Relaxed structures: Fm-3m Pt(100) on I41/amd Mo2N(001)

9 cells of Pt(100) on 4 of Mo2N(001), with [01-1] along [100]; the film is strained by +1.9% and +1.9% in the plane and −3.3% along its normal. The learned potential PET-MAD placed the film on the substrate, for up to three pairs of terminations. DFT then relaxed up to 6 Å on each side of the interface, with the rest of the substrate held and the rest of the film rigid, and the same atoms of each slab alone.

The interface (Mo48N24Pt54), relaxed in r2SCAN+rVV10:
126
Lattice="8.5105 0 0 0 8.5105 0 0 0 35.84" pbc="T T F"
N 4.229 2.052 6.976
N 8.484 2.052 6.976
N 4.229 6.308 6.976
N 8.484 6.308 6.976
Mo 2.103 2.256 7.271
Mo 6.358 2.256 7.271
Mo 4.241 4.224 7.319
Mo 8.497 4.224 7.319
Mo 2.103 6.511 7.271
Mo 6.358 6.511 7.271
Mo 4.241 8.479 7.319
Mo 8.497 8.479 7.319
Mo 2.103 0.007 9.028
Mo 6.358 0.007 9.028
Mo 2.103 4.263 9.028
Mo 6.358 4.263 9.028
Mo 4.226 2.08 9.146
Mo 8.481 2.08 9.146
Mo 4.226 6.335 9.146
Mo 8.481 6.335 9.146
N 2.089 2.107 9.268
N 6.345 2.107 9.268
N 2.089 6.362 9.268
N 6.345 6.362 9.268
Mo 4.222 0.022 11.073
Mo 8.477 0.022 11.073
Mo 4.222 4.277 11.073
Mo 8.477 4.277 11.073
N 2.078 0.001 11.154
N 6.333 0.001 11.154
N 2.078 4.256 11.154
N 6.333 4.256 11.154
Mo 2.145 2.131 11.338
Mo 6.4 2.131 11.338
Mo 2.145 6.386 11.338
Mo 6.4 6.386 11.338
Mo 0 2.129 12.959
Mo 0.001 6.378 12.964
Mo 4.26 2.131 13.058
Mo 4.259 6.373 13.069
N 0.01 8.509 13.13
N 0.012 4.252 13.192
Mo 2.151 4.253 13.22
N 4.267 4.251 13.219
Mo 6.394 4.252 13.222
Mo 2.158 8.505 13.244
N 4.266 8.509 13.166
Mo 6.379 8.506 13.246
N 0.007 2.139 14.996
Mo 2.116 2.118 14.999
Mo 6.41 2.118 15.002
N 0.009 6.362 15.006
Mo 2.118 6.391 14.983
Mo 6.41 6.392 14.988
N 4.265 2.141 15.19
N 4.265 6.364 15.21
Mo 0.02 8.509 15.209
Mo 0.018 4.25 15.334
Mo 4.274 8.507 15.311
Mo 4.276 4.255 15.427
N 2.124 2.107 17.028
N 6.411 2.108 17.036
N 2.128 6.398 17.009
N 6.406 6.399 17.02
Mo 2.105 8.504 16.979
Mo 6.452 8.506 16.983
Mo 0.015 2.06 17.084
Mo 2.179 4.258 17.139
Mo 6.383 4.255 17.13
Mo 0.009 6.456 17.09
Mo 4.264 2.074 17.309
Mo 4.267 6.449 17.333
Pt 0.03 8.496 19.04
Pt 2.893 2.862 19.447
Pt 5.655 2.863 19.44
Pt 0.026 5.594 19.431
Pt 5.655 5.609 19.444
Pt 2.927 8.486 19.37
Pt 5.649 8.489 19.381
Pt 0.023 2.865 19.453
Pt 2.896 5.611 19.45
Pt 1.433 1.365 21.265
Pt 7.13 1.368 21.268
Pt 1.429 7.1 21.263
Pt 7.134 7.096 21.265
Pt 4.28 1.39 21.374
Pt 1.453 4.236 21.402
Pt 4.282 4.233 21.444
Pt 7.104 4.237 21.398
Pt 4.281 7.078 21.378
Pt 0.025 2.789 23.233
Pt 0.026 5.678 23.233
Pt 0.026 8.489 23.208
Pt 2.842 8.489 23.227
Pt 5.72 8.489 23.227
Pt 2.854 2.797 23.259
Pt 5.709 2.797 23.259
Pt 2.853 5.669 23.26
Pt 5.709 5.669 23.26
Pt 1.444 1.396 25.11
Pt 4.281 1.396 25.11
Pt 7.118 1.396 25.11
Pt 1.444 4.233 25.11
Pt 4.281 4.233 25.11
Pt 7.118 4.233 25.11
Pt 1.444 7.07 25.11
Pt 4.281 7.07 25.11
Pt 7.118 7.07 25.11
Pt 0.028 2.814 27.007
Pt 2.865 2.814 27.007
Pt 5.701 2.814 27.007
Pt 0.028 5.651 27.007
Pt 2.865 5.651 27.007
Pt 5.701 5.651 27.007
Pt 0.028 8.488 27.007
Pt 2.865 8.488 27.007
Pt 5.701 8.488 27.007
Pt 1.447 1.398 28.858
Pt 4.284 1.398 28.858
Pt 7.121 1.398 28.858
Pt 1.447 4.235 28.858
Pt 4.284 4.235 28.858
Pt 7.121 4.235 28.858
Pt 1.447 7.072 28.858
Pt 4.284 7.072 28.858
Pt 7.121 7.072 28.858

The strained slab of Fm-3m Pt(100) alone (Pt54), relaxed in r2SCAN+rVV10:
54
Lattice="8.5105 0 0 0 8.5105 0 0 0 22.4" pbc="T T F"
Pt 0.102 2.783 6.518
Pt 2.939 2.783 6.518
Pt 5.775 2.783 6.518
Pt 0.101 5.619 6.518
Pt 2.939 5.618 6.518
Pt 5.775 5.618 6.518
Pt 0.102 8.456 6.517
Pt 2.939 8.456 6.517
Pt 5.775 8.456 6.517
Pt 1.52 1.364 8.379
Pt 4.357 1.364 8.38
Pt 7.194 1.364 8.379
Pt 1.52 4.201 8.38
Pt 4.357 4.201 8.381
Pt 7.194 4.201 8.38
Pt 1.52 7.037 8.379
Pt 4.357 7.037 8.38
Pt 7.194 7.037 8.379
Pt 0.101 2.782 10.267
Pt 2.937 2.782 10.267
Pt 5.774 2.782 10.267
Pt 0.101 5.619 10.267
Pt 2.937 5.619 10.267
Pt 5.774 5.619 10.267
Pt 0.101 8.456 10.266
Pt 2.937 8.456 10.266
Pt 5.774 8.456 10.266
Pt 1.519 1.363 12.148
Pt 4.356 1.363 12.148
Pt 7.192 1.363 12.148
Pt 1.519 4.2 12.148
Pt 4.356 4.2 12.148
Pt 7.192 4.2 12.148
Pt 1.519 7.037 12.148
Pt 4.356 7.037 12.148
Pt 7.192 7.037 12.148
Pt 0.102 2.781 14.046
Pt 2.939 2.781 14.046
Pt 5.776 2.781 14.046
Pt 0.102 5.618 14.046
Pt 2.939 5.618 14.046
Pt 5.776 5.618 14.046
Pt 0.102 8.455 14.046
Pt 2.939 8.455 14.046
Pt 5.776 8.455 14.046
Pt 1.522 1.365 15.896
Pt 4.359 1.365 15.896
Pt 7.196 1.365 15.896
Pt 1.522 4.202 15.896
Pt 4.359 4.202 15.896
Pt 7.196 4.202 15.896
Pt 1.522 7.038 15.896
Pt 4.359 7.038 15.896
Pt 7.196 7.038 15.896
